Relaxed structures from a DFT study of CH2F2 adsorbed on α-quartz SiO2(0001) with 9.7 geminal silanols per nm²

They can include metastable forms and reference structures, such as a clean host or a free molecule. Learned potentials proposed many of the starting structures, and made any amorphous part.

A slab (CF2H30O84Si35), relaxed in r2SCAN+rVV10 with the first 56 atoms held:
152
Lattice="12.8783 0 0 -6.4392 11.153 0 0 0 26" pbc="T T F"
O 4.898 0.035 5
H 0.004 0.703 5.009
O 0.299 1.628 5
H 8.283 2.296 5.009
O 8.578 3.221 5
H 3.683 3.89 5.009
O 3.978 4.815 5
H -0.916 5.483 5.009
O -0.621 6.408 5
H 7.363 7.076 5.009
O 7.658 8.001 5
H 2.764 8.669 5.009
O 3.058 9.595 5
H -1.836 10.263 5.009
H 6.634 0.006 5.192
H 2.035 1.599 5.192
H 10.314 3.192 5.192
H 5.714 4.786 5.192
H 1.115 6.379 5.192
H -3.485 7.972 5.192
H 4.794 9.565 5.192
O 7.541 0.274 5.441
O 2.942 1.867 5.441
O -1.658 3.46 5.441
O 6.621 5.053 5.441
O 2.022 6.647 5.441
O -2.578 8.24 5.441
O 5.701 9.833 5.441
Si 4.106 0.968 6.098
Si -0.493 2.562 6.098
Si 7.786 4.155 6.098
Si 3.187 5.748 6.098
Si -1.413 7.341 6.098
Si 6.866 8.935 6.098
Si 2.267 10.528 6.098
O 9.677 0.513 6.697
O 5.077 2.107 6.697
O 0.478 3.7 6.697
O 8.757 5.293 6.697
O 4.157 6.887 6.697
O -0.442 8.48 6.697
O -5.042 10.073 6.697
O -0.869 1.538 7.291
O 7.41 3.131 7.291
O 2.81 4.724 7.291
O -1.789 6.317 7.291
O 6.49 7.911 7.291
O 1.891 9.504 7.291
O -2.709 11.097 7.291
Si 10.744 0.739 7.89
Si 6.144 2.333 7.89
Si 1.545 3.926 7.89
Si -3.054 5.519 7.89
Si 5.224 7.113 7.89
Si 0.625 8.706 7.89
Si -3.974 10.299 7.89
O 6.622 0.913 8.48
O 2.018 2.507 8.485
O 10.301 4.099 8.48
O 5.693 5.692 8.486
O 1.098 7.289 8.492
O -3.504 8.879 8.486
O 4.776 10.472 8.484
O 10.064 1.572 9.094
O 5.466 3.165 9.097
O 0.865 4.763 9.094
O 9.147 6.352 9.096
O 4.543 7.946 9.095
O -0.055 9.544 9.094
O -4.649 11.136 9.097
Si 1.75 1.477 9.701
Si 10.024 3.068 9.693
Si 5.423 4.66 9.7
Si 0.828 6.255 9.704
Si -3.774 7.847 9.699
Si 4.502 9.44 9.697
Si -0.09 11.039 9.696
O 4.9 0.108 10.372
O 0.296 1.685 10.375
O 8.568 3.281 10.358
O 3.97 4.863 10.376
O -0.624 6.467 10.381
O 7.649 8.05 10.371
O 3.05 9.647 10.373
O 7.491 0.122 10.816
O 2.891 1.72 10.821
O -1.718 3.301 10.818
O 6.564 4.898 10.821
O 1.969 6.484 10.827
O -2.633 8.085 10.82
O 5.644 9.675 10.817
Si 4.187 1.035 11.49
Si -0.416 2.626 11.482
Si 7.867 4.217 11.475
Si 3.264 5.796 11.494
Si -1.335 7.406 11.49
Si 6.942 8.992 11.48
Si 2.346 10.59 11.483
O 9.86 0.529 11.985
O 5.246 2.126 12.023
O 0.645 3.729 11.985
O 8.937 5.313 11.978
O 4.336 6.888 12
O -0.271 8.504 12
O -4.868 10.085 11.984
O 3.729 0.179 12.778
O -0.861 1.796 12.797
O 7.433 3.379 12.785
O 2.816 4.962 12.803
O -1.788 6.575 12.801
O 6.493 8.167 12.795
O 1.897 9.763 12.797
Si 10.769 0.887 13.279
Si 6.187 2.481 13.296
Si 1.554 4.07 13.285
Si -3.038 5.667 13.278
Si 5.248 7.258 13.288
Si 0.648 8.858 13.289
Si -3.954 10.435 13.278
O 6.933 1.226 13.993
O 2.245 2.804 14.011
O -2.3 4.416 13.991
O 5.998 6.022 14.012
O 1.393 7.608 13.995
O -3.226 9.186 14.002
O 5.075 10.79 13.989
H 1.834 1.926 14.129
H 6.508 0.373 14.211
H 10.169 3.547 14.176
H 5.606 5.143 14.195
H 0.987 6.736 14.176
H -3.634 8.313 14.171
H 4.667 9.919 14.172
H -5.857 11.128 14.232
O 1.537 0.166 14.286
H 8.888 1.58 14.279
O 9.843 1.777 14.292
O 5.32 3.417 14.318
H -0.315 4.797 14.28
O 0.638 4.992 14.283
H 7.954 6.364 14.272
O 8.909 6.559 14.285
H 3.369 7.97 14.279
O 4.323 8.164 14.29
H -1.22 9.581 14.306
O -0.263 9.755 14.309
H 4.404 3.152 14.489
F 4.23 0.722 15.555
H 2.499 0.978 16.52
C 3.564 1.149 16.674
F 3.792 2.482 16.804
H 3.983 0.632 17.538

A slab (CF2H30O84Si35), relaxed in r2SCAN+rVV10 with the first 56 atoms held:
152
Lattice="12.8783 0 0 -6.4392 11.153 0 0 0 26" pbc="T T F"
O 4.898 0.035 5
H 0.004 0.703 5.009
O 0.299 1.628 5
H 8.283 2.296 5.009
O 8.578 3.221 5
H 3.683 3.89 5.009
O 3.978 4.815 5
H -0.916 5.483 5.009
O -0.621 6.408 5
H 7.363 7.076 5.009
O 7.658 8.001 5
H 2.764 8.669 5.009
O 3.058 9.595 5
H -1.836 10.263 5.009
H 6.634 0.006 5.192
H 2.035 1.599 5.192
H 10.314 3.192 5.192
H 5.714 4.786 5.192
H 1.115 6.379 5.192
H -3.485 7.972 5.192
H 4.794 9.565 5.192
O 7.541 0.274 5.441
O 2.942 1.867 5.441
O -1.658 3.46 5.441
O 6.621 5.053 5.441
O 2.022 6.647 5.441
O -2.578 8.24 5.441
O 5.701 9.833 5.441
Si 4.106 0.968 6.098
Si -0.493 2.562 6.098
Si 7.786 4.155 6.098
Si 3.187 5.748 6.098
Si -1.413 7.341 6.098
Si 6.866 8.935 6.098
Si 2.267 10.528 6.098
O 9.677 0.513 6.697
O 5.077 2.107 6.697
O 0.478 3.7 6.697
O 8.757 5.293 6.697
O 4.157 6.887 6.697
O -0.442 8.48 6.697
O -5.042 10.073 6.697
O -0.869 1.538 7.291
O 7.41 3.131 7.291
O 2.81 4.724 7.291
O -1.789 6.317 7.291
O 6.49 7.911 7.291
O 1.891 9.504 7.291
O -2.709 11.097 7.291
Si 10.744 0.739 7.89
Si 6.144 2.333 7.89
Si 1.545 3.926 7.89
Si -3.054 5.519 7.89
Si 5.224 7.113 7.89
Si 0.625 8.706 7.89
Si -3.974 10.299 7.89
O 6.615 0.913 8.486
O 2.018 2.506 8.486
O 10.306 4.099 8.478
O 5.696 5.693 8.485
O 1.098 7.286 8.485
O -3.505 8.878 8.485
O 4.777 10.473 8.487
O 10.066 1.575 9.095
O 5.468 3.169 9.097
O 0.867 4.761 9.095
O 9.146 6.351 9.097
O 4.543 7.948 9.095
O -0.052 9.541 9.096
O -4.655 11.133 9.094
Si 1.744 1.474 9.698
Si 10.03 3.071 9.693
Si 5.428 4.663 9.7
Si 0.827 6.255 9.698
Si -3.774 7.846 9.699
Si 4.506 9.442 9.702
Si -0.094 11.035 9.7
O 4.891 0.086 10.375
O 0.29 1.683 10.371
O 8.575 3.29 10.356
O 3.975 4.868 10.377
O -0.626 6.462 10.373
O 7.652 8.05 10.377
O 3.057 9.656 10.382
O 7.486 0.121 10.822
O 2.884 1.706 10.821
O -1.711 3.307 10.817
O 6.571 4.906 10.819
O 1.97 6.491 10.818
O -2.631 8.085 10.817
O 5.649 9.674 10.821
Si 4.181 1.023 11.486
Si -0.414 2.625 11.483
Si 7.869 4.215 11.478
Si 3.267 5.81 11.485
Si -1.333 7.403 11.482
Si 6.945 8.99 11.488
Si 2.346 10.597 11.491
O 9.846 0.543 12.002
O 5.246 2.117 11.995
O 0.659 3.719 11.984
O 8.934 5.303 12.005
O 4.337 6.902 11.992
O -0.262 8.498 11.984
O -4.863 10.085 11.992
O 3.734 0.194 12.799
O -0.86 1.796 12.796
O 7.415 3.358 12.766
O 2.816 4.983 12.799
O -1.782 6.576 12.796
O 6.496 8.162 12.802
O 1.893 9.765 12.801
Si 10.769 0.895 13.291
Si 6.165 2.479 13.281
Si 1.564 4.077 13.281
Si -3.025 5.667 13.293
Si 5.243 7.263 13.288
Si 0.643 8.857 13.281
Si -3.956 10.444 13.287
O 6.875 1.236 14.033
O 2.309 2.828 13.992
O -2.268 4.424 13.997
O 5.966 6.014 14.021
O 1.382 7.608 13.996
O -3.217 9.198 14.006
O 5.076 10.792 13.987
H 5.567 5.129 14.147
H 6.475 0.355 14.178
H 1.901 1.958 14.178
H 4.276 3.203 14.237
H 10.186 3.579 14.243
H 0.974 6.739 14.181
H -3.621 8.325 14.186
H 4.663 9.927 14.181
H 0.606 0.003 14.28
O 1.56 0.196 14.29
H 8.908 1.625 14.323
O 9.866 1.789 14.317
O 5.232 3.39 14.279
H -0.315 4.776 14.284
O 0.64 4.973 14.288
H 7.992 6.347 14.327
O 8.936 6.577 14.297
H 3.365 7.974 14.282
O 4.319 8.169 14.29
H -1.24 9.553 14.278
O -0.287 9.754 14.285
F 7.914 3.845 15.52
H 6.69 2.819 16.725
C 7.181 3.791 16.68
H 6.49 4.636 16.684
F 8.043 3.911 17.718

A slab (CF2H30O84Si35), relaxed in r2SCAN+rVV10 with the first 56 atoms held:
152
Lattice="12.8783 0 0 -6.4392 11.153 0 0 0 26" pbc="T T F"
O 4.898 0.035 5
H 0.004 0.703 5.009
O 0.299 1.628 5
H 8.283 2.296 5.009
O 8.578 3.221 5
H 3.683 3.89 5.009
O 3.978 4.815 5
H -0.916 5.483 5.009
O -0.621 6.408 5
H 7.363 7.076 5.009
O 7.658 8.001 5
H 2.764 8.669 5.009
O 3.058 9.595 5
H -1.836 10.263 5.009
H 6.634 0.006 5.192
H 2.035 1.599 5.192
H 10.314 3.192 5.192
H 5.714 4.786 5.192
H 1.115 6.379 5.192
H -3.485 7.972 5.192
H 4.794 9.565 5.192
O 7.541 0.274 5.441
O 2.942 1.867 5.441
O -1.658 3.46 5.441
O 6.621 5.053 5.441
O 2.022 6.647 5.441
O -2.578 8.24 5.441
O 5.701 9.833 5.441
Si 4.106 0.968 6.098
Si -0.493 2.562 6.098
Si 7.786 4.155 6.098
Si 3.187 5.748 6.098
Si -1.413 7.341 6.098
Si 6.866 8.935 6.098
Si 2.267 10.528 6.098
O 9.677 0.513 6.697
O 5.077 2.107 6.697
O 0.478 3.7 6.697
O 8.757 5.293 6.697
O 4.157 6.887 6.697
O -0.442 8.48 6.697
O -5.042 10.073 6.697
O -0.869 1.538 7.291
O 7.41 3.131 7.291
O 2.81 4.724 7.291
O -1.789 6.317 7.291
O 6.49 7.911 7.291
O 1.891 9.504 7.291
O -2.709 11.097 7.291
Si 10.744 0.739 7.89
Si 6.144 2.333 7.89
Si 1.545 3.926 7.89
Si -3.054 5.519 7.89
Si 5.224 7.113 7.89
Si 0.625 8.706 7.89
Si -3.974 10.299 7.89
O 6.617 0.913 8.486
O 2.026 2.506 8.478
O 10.296 4.099 8.485
O 5.697 5.693 8.485
O 1.094 7.285 8.485
O -3.502 8.88 8.487
O 4.776 10.472 8.486
O 10.068 1.575 9.097
O 5.466 3.168 9.095
O 0.867 4.758 9.097
O 9.143 6.355 9.095
O 4.547 7.947 9.096
O -0.055 9.54 9.094
O -4.652 11.135 9.095
Si 1.751 1.478 9.693
Si 10.028 3.069 9.7
Si 5.426 4.662 9.698
Si 0.825 6.253 9.7
Si -3.773 7.848 9.701
Si 4.505 9.441 9.7
Si -0.096 11.034 9.698
O 4.89 0.09 10.371
O 0.296 1.696 10.356
O 8.575 3.275 10.377
O 3.974 4.869 10.373
O -0.626 6.457 10.378
O 7.656 8.063 10.382
O 3.052 9.646 10.375
O 7.483 0.113 10.821
O 2.889 1.715 10.816
O -1.708 3.312 10.819
O 6.569 4.898 10.818
O 1.969 6.492 10.817
O -2.63 8.08 10.821
O 5.646 9.68 10.822
Si 4.186 1.032 11.483
Si -0.41 2.622 11.478
Si 7.866 4.216 11.484
Si 3.266 5.81 11.482
Si -1.334 7.397 11.488
Si 6.946 9.003 11.491
Si 2.341 10.583 11.486
O 9.846 0.524 11.995
O 5.259 2.126 11.984
O 0.656 3.71 12.005
O 8.937 5.309 11.991
O 4.337 6.905 11.984
O -0.264 8.492 11.992
O -4.871 10.103 12.002
O 3.739 0.203 12.796
O -0.864 1.765 12.766
O 7.416 3.39 12.799
O 2.818 4.983 12.796
O -1.783 6.569 12.802
O 6.492 8.172 12.802
O 1.895 9.754 12.799
Si 10.765 0.885 13.281
Si 6.164 2.484 13.281
Si 1.575 4.074 13.293
Si -3.036 5.67 13.288
Si 5.243 7.264 13.281
Si 0.644 8.851 13.287
Si -3.95 10.455 13.29
O 6.909 1.235 13.992
O 2.332 2.831 13.997
O -2.314 4.42 14.021
O 5.982 6.015 13.996
O 1.383 7.605 14.006
O -3.203 9.199 13.987
O 5.036 10.796 14.033
H 10.165 3.535 14.145
H 6.501 0.365 14.178
H 8.875 1.609 14.238
H 1.908 1.986 14.243
H 5.573 5.146 14.181
H 0.979 6.731 14.186
H -3.616 8.334 14.181
H 4.636 9.915 14.178
H 0.629 0.032 14.324
O 1.587 0.196 14.317
O 9.831 1.797 14.279
H 4.285 3.183 14.284
O 5.24 3.38 14.288
H -0.287 4.755 14.325
O 0.657 4.984 14.296
H 7.964 6.381 14.281
O 8.918 6.576 14.289
H 3.359 7.96 14.278
O 4.313 8.161 14.285
H -1.234 9.563 14.281
O -0.279 9.756 14.29
F -0.365 2.255 15.519
H 11.276 1.274 16.748
C -1.104 2.241 16.676
H 11.09 3.091 16.651
F -0.246 2.386 17.714
